Relaxed surfaces of Y3AlBr3 (Pm-3m)

Miller indices refer to the conventional cell with roughly a = 5.8 Å. A slab's termination, or an adsorbate's site, needn't be the most stable one. Unless it was free, the lattice is the bulk crystal's, which may come from another functional.

A (100) slab with H added as an adsorbate (2 Al, 6 Br, 1 H and 6 Y atoms), relaxed in r2SCAN with the first 7 atoms held:
15
Lattice="5.8366 0 0 0 5.8366 0 0 0 24.0549" pbc="T T F"
Br 2.918 0 6.304
Br 0 2.918 6.304
Y 2.918 2.918 6.608
Br 0 0 9.318
Y 2.918 0 9.318
Y 0 2.918 9.318
Al 2.918 2.918 9.318
Br 2.941 0.006 12.203
Br 5.83 2.897 12.203
Y 2.905 2.931 12.285
Br 5.812 0.026 14.798
Y 0.142 2.975 15.017
Y 2.863 5.697 15.017
Al 3.059 2.78 15.4
H 1.918 3.921 16.092

A (100) slab with H added as an adsorbate (2 Al, 6 Br, 1 H and 6 Y atoms), relaxed in r2SCAN with the first 7 atoms held:
15
Lattice="5.8366 0 0 0 5.8366 0 0 0 24.0549" pbc="T T F"
Br 2.918 0 6.304
Br 0 2.918 6.304
Y 2.918 2.918 6.608
Br 0 0 9.318
Y 2.918 0 9.318
Y 0 2.918 9.318
Al 2.918 2.918 9.318
Br 2.85 0 12.175
Br 0.028 2.918 12.215
Y 2.962 2.918 12.316
Y 2.773 0 14.949
Y 5.786 2.918 15.042
Br 5.716 0 15.141
Al 2.868 2.918 15.399
H 4.222 2.918 16.484

A (100) slab with H added as an adsorbate (2 Al, 6 Br, 1 H and 6 Y atoms), relaxed in r2SCAN with the first 7 atoms held:
15
Lattice="5.8366 0 0 0 5.8366 0 0 0 24.0549" pbc="T T F"
Al 2.918 2.918 6.228
Br 0 0 6.329
Y 2.918 0 6.503
Y 0 2.918 6.503
Br 2.918 0 9.318
Br 0 2.918 9.318
Y 2.918 2.918 9.318
Br 5.82 0 12.238
Al 2.899 2.918 12.214
Y 2.903 0 12.303
Y 5.801 2.918 12.301
Br 2.884 0 15.191
Y 2.857 2.918 15.184
Br 5.82 2.918 15.177
H 3.281 2.918 17.105

A (100) slab (2 Al, 6 Br and 6 Y atoms), relaxed in r2SCAN with the first 7 atoms held:
14
Lattice="5.8366 0 0 0 5.8366 0 0 0 24.0549" pbc="T T F"
Br 2.918 0 6.304
Br 0 2.918 6.304
Y 2.918 2.918 6.608
Br 0 0 9.318
Y 2.918 0 9.318
Y 0 2.918 9.318
Al 2.918 2.918 9.318
Br 0.004 2.914 12.212
Br 2.923 5.833 12.212
Y 2.922 2.914 12.275
Y 0.007 2.911 15.034
Y 2.926 5.83 15.034
Br 0.007 5.83 15.208
Al 2.925 2.912 15.328
